Relaxed structures: P63/mmc MnAs(10-11) on Cmcm BaPdS2(110)

3 cells of MnAs(10-11) on 2 of BaPdS2(110), with [01-1-1] along [1-12]; the film is strained by +0.0% and −3.4% in the plane and +1.9% along its normal. The learned potential PET-MAD placed the film on the substrate, for up to three pairs of terminations. DFT then relaxed up to 6 Å on each side of the interface, with the rest of the substrate held and the rest of the film rigid, and the same atoms of each slab alone.

The interface (30 As, 16 Ba, 30 Mn, 16 Pd and 32 S atoms), relaxed in r2SCAN+rVV10:
124
Lattice="5.6048 6.3187 0 -5.6048 6.3187 0 0 0 50.4" pbc="T T F"
S -1.401 4.353 7.413
S -1.401 10.671 7.413
Ba -1.399 7.449 7.623
Ba 4.206 7.449 7.623
S -4.2 6.271 8.444
S 1.404 6.271 8.444
Pd -2.806 4.508 9.293
Pd 0.011 4.503 9.289
Pd 2.798 4.508 9.293
Pd 0.011 10.822 9.289
S -1.399 2.796 10.161
S -1.399 9.114 10.161
S 1.402 4.587 11.241
S 1.402 10.906 11.241
Ba -4.201 7.703 11.345
Ba 1.404 7.703 11.345
Ba -1.401 4.122 13.049
Ba -1.401 10.44 13.049
S -1.401 7.264 13.139
S 4.204 7.264 13.139
S 1.401 2.681 14.242
S 1.401 8.999 14.242
Pd 0 0.95 15.049
Pd -2.802 7.269 15.049
Pd 0 7.269 15.049
Pd 2.802 7.269 15.049
S -1.401 5.538 15.855
S 4.204 5.538 15.855
Ba 1.401 4.097 17.048
S -4.204 7.274 16.958
S 1.401 7.274 16.958
Ba 1.401 10.416 17.048
Ba -1.401 6.806 18.769
Ba 4.204 6.806 18.769
S -1.401 3.629 18.859
S -1.401 9.948 18.859
S -4.204 5.365 19.962
S 1.401 5.365 19.962
Pd -2.802 3.634 20.769
Pd 0 3.634 20.769
Pd 2.802 3.634 20.769
Pd 0 9.953 20.769
S -1.401 1.904 21.575
S -1.401 8.223 21.575
S 1.401 3.639 22.678
S 1.401 9.958 22.678
Ba -4.204 6.782 22.768
Ba 1.401 6.782 22.768
Ba -1.402 3.113 24.407
S 4.203 6.211 24.452
Ba -1.402 9.452 24.46
S -1.403 6.208 25.091
S 1.506 2.051 25.583
S 1.294 8.368 25.582
Pd -0.055 0.312 26.329
Pd 2.855 6.63 26.329
Pd -2.887 6.792 26.919
Pd 0.082 6.792 26.919
Ba 1.345 3.735 28.123
Ba 1.454 10.053 28.121
S -1.403 5.604 28.47
S -4.81 6.938 28.478
S 2.004 6.938 28.477
S -1.402 10.383 29.036
Mn 4.203 6.429 29.554
Mn -3.092 6.554 30.049
Mn 0.287 6.554 30.049
As -1.402 2.3 31.162
As -3.325 8.671 31.335
As 0.519 8.671 31.335
Mn -1.403 10.357 31.395
Mn -3.231 4.014 31.691
Mn 0.426 4.015 31.692
As 2.283 5.714 31.681
As 0.516 12.033 31.681
As -1.403 5.701 31.809
Mn 0.41 1.582 32.924
Mn 2.389 7.901 32.924
Mn -1.403 7.979 32.936
As -1.403 10.216 34.052
As -3.255 3.811 34.179
As 0.45 3.811 34.179
Mn 2.296 5.531 34.315
Mn 0.503 11.85 34.316
Mn -1.403 5.555 34.38
As 4.202 7.209 34.585
As -3.279 7.264 34.559
As 0.473 7.264 34.559
Mn -1.403 3.163 35.75
Mn 2.334 3.163 35.75
Mn 0.466 9.481 35.75
As -1.403 5.386 36.943
As 2.334 5.386 36.943
As 0.466 11.705 36.943
Mn -3.271 7.095 37.182
Mn 0.466 7.095 37.182
Mn 4.202 7.095 37.182
As 0.466 2.485 37.421
As -1.403 8.803 37.421
As 2.334 8.803 37.421
Mn -3.271 4.708 38.614
Mn 0.466 4.708 38.614
Mn -1.403 11.027 38.614
As -3.271 6.932 39.808
As 0.466 6.932 39.808
As 4.202 6.932 39.808
Mn 0.466 2.322 40.046
Mn -1.403 8.64 40.046
Mn 2.334 8.64 40.046
As -1.403 4.03 40.285
As 2.334 4.03 40.285
As 0.466 10.349 40.285
Mn -5.139 6.254 41.479
Mn -1.403 6.254 41.479
Mn 2.334 6.254 41.479
As 0.466 2.159 42.672
As -1.403 8.477 42.672
As 2.334 8.477 42.672
Mn -1.403 3.867 42.911
Mn 2.334 3.867 42.911
Mn 0.466 10.186 42.911
As -3.271 5.576 43.15
As 0.466 5.576 43.15
As 4.202 5.576 43.15

The strained slab of P63/mmc MnAs(10-11) alone (30 As and 30 Mn atoms), relaxed in r2SCAN+rVV10:
60
Lattice="5.6048 6.3187 0 -5.6048 6.3187 0 0 0 26.88" pbc="T T F"
Mn -3.282 6.92 7.082
Mn 0.455 6.92 7.082
Mn 4.191 6.92 7.082
As -1.413 2.802 8.053
As 2.323 2.801 8.053
As 0.455 9.12 8.053
Mn -3.281 4.379 8.474
Mn 0.455 4.379 8.474
As -5.15 6.047 8.474
As -1.413 6.047 8.474
As 2.323 6.047 8.474
Mn -1.413 10.698 8.474
Mn 0.455 1.967 9.723
Mn -1.413 8.286 9.723
Mn 2.323 8.286 9.723
As -3.282 4.167 11.007
As 0.455 4.167 11.007
As -1.413 10.485 11.007
Mn -5.15 5.904 11.172
Mn -1.413 5.904 11.172
Mn 2.323 5.904 11.172
As -3.281 7.617 11.4
As 0.455 7.617 11.4
As 4.191 7.617 11.4
Mn -1.413 3.513 12.604
Mn 2.323 3.513 12.604
Mn 0.455 9.832 12.604
As -1.413 5.737 13.798
As 2.323 5.737 13.798
As 0.455 12.056 13.798
Mn -3.281 7.445 14.037
Mn 0.455 7.445 14.037
Mn 4.191 7.445 14.037
As 0.455 2.835 14.275
As -1.413 9.154 14.275
As 2.323 9.154 14.275
Mn -3.281 5.059 15.469
Mn 0.455 5.059 15.469
Mn 4.191 5.059 15.469
As -3.281 7.282 16.663
As 0.455 7.282 16.663
As 4.191 7.282 16.663
Mn 0.455 2.672 16.901
Mn -1.413 8.991 16.901
Mn 2.323 8.991 16.901
As -1.413 4.38 17.14
As 2.323 4.38 17.14
As 0.455 10.699 17.14
Mn -5.15 6.604 18.334
Mn -1.413 6.604 18.334
Mn 2.323 6.604 18.334
As 0.455 2.509 19.527
As -1.413 8.828 19.527
As 2.323 8.828 19.527
Mn -1.413 4.218 19.766
Mn 2.323 4.218 19.766
Mn 0.455 10.536 19.766
As -3.281 5.926 20.005
As 0.455 5.926 20.005
As 4.191 5.926 20.005

The interface (30 As, 16 Ba, 30 Mn, 16 Pd and 32 S atoms), relaxed in r2SCAN+rVV10:
124
Lattice="5.6048 6.3187 0 -5.6048 6.3187 0 0 0 50.4" pbc="T T F"
S -1.401 4.353 7.059
S -1.401 10.671 7.059
Ba -1.399 7.449 7.269
Ba 4.206 7.449 7.269
S -4.2 6.271 8.09
S 1.404 6.271 8.09
Pd -2.806 4.508 8.94
Pd 0.011 4.503 8.936
Pd 2.798 4.508 8.94
Pd 0.011 10.822 8.936
S -1.399 2.796 9.808
S -1.399 9.114 9.808
S 1.402 4.587 10.888
S 1.402 10.906 10.888
Ba -4.201 7.703 10.992
Ba 1.404 7.703 10.992
Ba -1.401 4.122 12.696
Ba -1.401 10.44 12.696
S -1.401 7.264 12.786
S 4.204 7.264 12.786
S 1.401 2.681 13.889
S 1.401 8.999 13.889
Pd 0 0.95 14.695
Pd -2.802 7.269 14.695
Pd 0 7.269 14.695
Pd 2.802 7.269 14.695
S -1.401 5.538 15.502
S 4.204 5.538 15.502
S -4.204 7.274 16.605
S 1.401 7.274 16.605
Ba 1.401 4.097 16.695
Ba 1.401 10.416 16.695
Ba -1.401 6.806 18.416
Ba 4.204 6.806 18.416
S -1.401 3.629 18.506
S -1.401 9.948 18.506
S -4.204 5.365 19.609
S 1.401 5.365 19.609
Pd -2.802 3.634 20.416
Pd 0 3.634 20.416
Pd 2.802 3.634 20.416
Pd 0 9.953 20.416
S -1.401 1.904 21.222
S -1.401 8.223 21.222
S 1.401 3.639 22.325
S 1.401 9.958 22.325
Ba -4.204 6.782 22.415
Ba 1.401 6.782 22.415
Ba -1.399 3.153 24.05
S 4.206 6.267 24.055
Ba -1.399 9.461 24.19
S -1.398 6.279 24.747
S 1.345 1.935 25.261
S 1.463 8.255 25.262
Pd -0.048 0.141 26.033
Pd 2.855 6.459 26.033
Pd -2.866 6.822 26.592
Pd 0.069 6.822 26.592
S -1.399 11.019 26.914
Ba 1.305 3.781 27.884
Ba 1.502 10.1 27.885
S -1.399 5.726 28.036
S -4.669 6.951 28.064
S 1.873 6.951 28.065
As -1.397 2.124 30.253
Mn -5.154 6.6 30.429
Mn -1.399 6.556 30.395
Mn 2.358 6.6 30.431
As -3.207 8.386 30.406
As 0.411 8.385 30.406
As 4.206 4.948 30.763
As -3.282 5.01 30.895
As 0.485 5.01 30.894
Mn 0.465 2.718 31.88
Mn 2.344 9.036 31.88
Mn -1.398 9.032 31.962
As -5.138 6.816 33.066
As -1.399 6.793 33.082
As 2.341 6.816 33.067
Mn 4.207 5.137 33.313
Mn -3.271 5.12 33.371
Mn 0.474 5.12 33.369
As -1.398 3.393 33.531
As 2.336 3.413 33.549
As 0.472 9.73 33.549
Mn -3.269 7.516 34.757
Mn 0.473 7.516 34.757
Mn 4.206 7.511 34.754
As -3.266 5.281 35.925
As 0.47 5.281 35.925
As 4.207 5.281 35.925
Mn -1.398 3.573 36.164
Mn 2.338 3.573 36.164
Mn 0.47 9.891 36.164
As 0.47 1.864 36.402
As -1.398 8.183 36.402
As 2.338 8.183 36.402
Mn -5.135 5.959 37.596
Mn -1.398 5.959 37.596
Mn 2.338 5.959 37.596
As -1.398 3.736 38.79
As 2.338 3.736 38.79
As 0.47 10.054 38.79
Mn 0.47 2.027 39.028
Mn -1.398 8.346 39.028
Mn 2.338 8.346 39.028
As -3.266 6.637 39.267
As 0.47 6.637 39.267
As 4.207 6.637 39.267
Mn -3.266 4.414 40.461
Mn 0.47 4.414 40.461
Mn -1.398 10.732 40.461
As 0.47 2.19 41.654
As -1.398 8.509 41.654
As 2.338 8.509 41.654
Mn -3.266 6.8 41.893
Mn 0.47 6.8 41.893
Mn 4.207 6.8 41.893
As -1.398 5.092 42.132
As 2.338 5.092 42.132
As 0.47 11.411 42.132
Mn -1.398 2.868 43.325
Mn 2.338 2.868 43.325
Mn 0.47 9.187 43.325

The strained slab of P63/mmc MnAs(10-11) alone (30 As and 30 Mn atoms), relaxed in r2SCAN+rVV10:
60
Lattice="5.6048 6.3187 0 -5.6048 6.3187 0 0 0 26.88" pbc="T T F"
As -1.392 2.164 6.958
As -3.26 8.483 6.958
As 0.476 8.483 6.958
Mn -5.129 6.752 7.333
Mn -1.392 6.753 7.333
Mn 2.343 6.752 7.333
As -3.26 5.165 7.376
As 0.476 5.165 7.376
As 4.213 5.166 7.376
Mn 0.475 2.931 8.498
Mn -1.393 9.25 8.498
Mn 2.344 9.249 8.498
As 0.475 0.768 9.831
As -1.393 7.088 9.831
As 2.344 7.087 9.831
Mn -3.261 5.361 9.939
Mn 0.476 5.361 9.939
Mn 4.212 5.361 9.939
As -1.393 3.613 10.17
As 2.344 3.613 10.169
As 0.476 9.932 10.169
Mn -3.261 7.735 11.446
Mn 0.475 7.735 11.446
Mn 4.212 7.735 11.446
As -3.261 5.498 12.604
As 0.475 5.498 12.604
As 4.212 5.498 12.604
Mn -1.393 3.789 12.843
Mn 2.343 3.789 12.843
Mn 0.475 10.108 12.843
As 0.475 2.081 13.082
As -1.393 8.399 13.082
As 2.343 8.399 13.082
Mn -5.13 6.176 14.275
Mn -1.393 6.176 14.275
Mn 2.343 6.176 14.275
As -1.393 3.952 15.469
As 2.343 3.952 15.469
As 0.475 10.271 15.469
Mn 0.475 2.244 15.708
Mn -1.393 8.562 15.708
Mn 2.343 8.562 15.708
As -3.261 6.854 15.946
As 0.475 6.854 15.946
As 4.212 6.854 15.946
Mn -3.261 4.63 17.14
Mn 0.475 4.63 17.14
Mn -1.393 10.949 17.14
As 0.475 2.406 18.334
As -1.393 8.725 18.334
As 2.343 8.725 18.334
Mn -3.261 7.017 18.572
Mn 0.475 7.017 18.572
Mn 4.212 7.017 18.572
As -1.393 5.308 18.811
As 2.343 5.308 18.811
As 0.475 11.627 18.811
Mn -1.393 3.084 20.005
Mn 2.343 3.084 20.005
Mn 0.475 9.403 20.005
